Relaxed crystal structures

KSb (P3221), relaxed in HSE06+D3:
{"group": "P3_221", "cell": {"a": 6.38, "c": 6.221}, "sites": [["K", "3a", 0.4104, 0, "2/3"], ["Sb", "3b", 0.1786, 0, "1/6"]]}

TeSe (P3221), relaxed in HSE06+D3:
{"group": "P3_221", "cell": {"a": 4.215, "c": 10.896}, "sites": [["Se", "3a", 0.2269, 0, "2/3"], ["Te", "3b", 0.2806, 0, "1/6"]]}

TeS (P3221), relaxed in HSE06+D3:
{"group": "P3_221", "cell": {"a": 4.228, "c": 10.239}, "sites": [["S", "3a", 0.1882, 0, "2/3"], ["Te", "3b", 0.2849, 0, "1/6"]]}

SeS (P3221), relaxed in HSE06+D3:
{"group": "P3_221", "cell": {"a": 4.299, "c": 9.284}, "sites": [["S", "3a", 0.1962, 0, "2/3"], ["Se", "3b", 0.2281, 0, "1/6"]]}

CuBr (P6222), relaxed in HSE06+D3:
{"group": "P6_222", "cell": {"a": 3.896, "c": 9.156}, "sites": [["Cu", "3c", 0.5, 0, 0], ["Br", "3d", 0.5, 0, 0.5]]}

AuBr (P3221), relaxed in HSE06+D3:
{"group": "P3_221", "cell": {"a": 4.45, "c": 9.954}, "sites": [["Au", "3a", 0.2254, 0, "2/3"], ["Br", "3b", 0.5437, 0, "1/6"]]}

AuI (P3221), relaxed in r2SCAN:
{"group": "P3_221", "cell": {"a": 4.839, "c": 10.795}, "sites": [["Au", "3a", 0.2112, 0, "2/3"], ["I", "3b", 0.5592, 0, "1/6"]]}

LiAs (P3221), relaxed in r2SCAN:
{"group": "P3_221", "cell": {"a": 4.699, "c": 5.702}, "sites": [["Li", "3a", 0.3939, 0, "2/3"], ["As", "3b", 0.2117, 0, "1/6"]]}

AgI (Fm-3m), relaxed in HSE06+D3:
{"group": "Fm-3m", "cell": {"a": 5.999}, "sites": [["Ag", "4a", 0, 0, 0], ["I", "4b", 0.5, 0.5, 0.5]]}

AuI (P3221), relaxed in r2SCAN:
{"group": "P3_221", "cell": {"a": 7.441, "c": 4.518}, "sites": [["Au", "3a", 0.1957, 0, "2/3"], ["I", "3b", 0.6116, 0, "1/6"]]}

AuI (P3221), relaxed in HSE06+D3:
{"group": "P3_221", "cell": {"a": 7.126, "c": 4.212}, "sites": [["Au", "3a", 0.2124, 0, "2/3"], ["I", "3b", 0.5939, 0, "1/6"]]}
